Relaxed structures: F-43m InP(110) on F-43m ZnTe(110)

1 cell of InP(110) on 1 of ZnTe(110), with [1-10] along [1-10]; the film is strained by +3.4% and +3.4% in the plane and −2.1% along its normal. The learned potential PET-MAD placed the film on the substrate, for up to three pairs of terminations. DFT then relaxed up to 6 Å on each side of the interface, with the rest of the substrate held and the rest of the film rigid, and the same atoms of each slab alone.

The interface (11 In, 11 P, 9 Te and 9 Zn atoms), relaxed in r2SCAN+rVV10:
40
Lattice="4.303 0 0 0 6.0853 0 0 0 53.76" pbc="T T F"
Te 2.148 4.4 6.896
Zn 4.298 5.62 7.624
Zn 2.15 3.059 9.157
Te 4.3 1.528 9.261
Te 2.152 4.547 11.365
Zn 0.001 6.075 11.408
Te 0 1.521 13.531
Zn 2.151 3.043 13.531
Zn 0 0 15.682
Te 2.151 4.564 15.682
Te 0 1.521 17.834
Zn 2.151 3.043 17.834
Zn 0.001 0.006 19.988
Te 2.153 4.573 19.969
Te 0.002 1.515 22.147
Zn 2.154 3.035 22.097
Te 2.153 4.601 24.218
Zn 0.001 0.085 24.385
P 0 1.399 26.314
In 2.152 2.814 26.45
P 2.147 4.461 28.396
In 4.299 5.929 28.359
P 4.297 1.408 30.404
In 2.147 2.88 30.423
P 2.143 4.455 32.444
In 4.294 5.93 32.443
P 4.295 1.412 34.48
In 2.143 2.887 34.48
P 2.143 4.455 36.517
In 4.294 5.93 36.517
P 4.295 1.412 38.554
In 2.143 2.887 38.553
P 2.143 4.455 40.59
In 4.294 5.93 40.59
P 4.301 1.384 42.649
In 2.148 2.869 42.592
P 2.156 4.456 44.658
In 0.005 5.907 44.73
In 2.153 2.469 46.231
P 0.004 1.269 46.864

The strained slab of F-43m InP(110) alone (11 In and 11 P atoms), relaxed in r2SCAN+rVV10:
22
Lattice="4.303 0 0 0 6.0853 0 0 0 34.56" pbc="T T F"
P 4.293 1.266 6.917
In 2.142 2.465 7.559
P 2.144 4.458 9.134
In 4.295 5.921 9.051
P 4.296 1.386 11.15
In 2.144 2.872 11.193
P 2.143 4.455 13.207
In 4.294 5.93 13.207
P 4.295 1.412 15.244
In 2.143 2.887 15.243
P 2.143 4.455 17.28
In 4.294 5.93 17.28
P 4.295 1.412 19.317
In 2.143 2.887 19.317
P 2.143 4.455 21.354
In 4.294 5.93 21.354
P 4.301 1.384 23.413
In 2.148 2.869 23.356
P 2.156 4.456 25.421
In 0.005 5.907 25.493
In 2.153 2.469 26.994
P 0.004 1.269 27.628
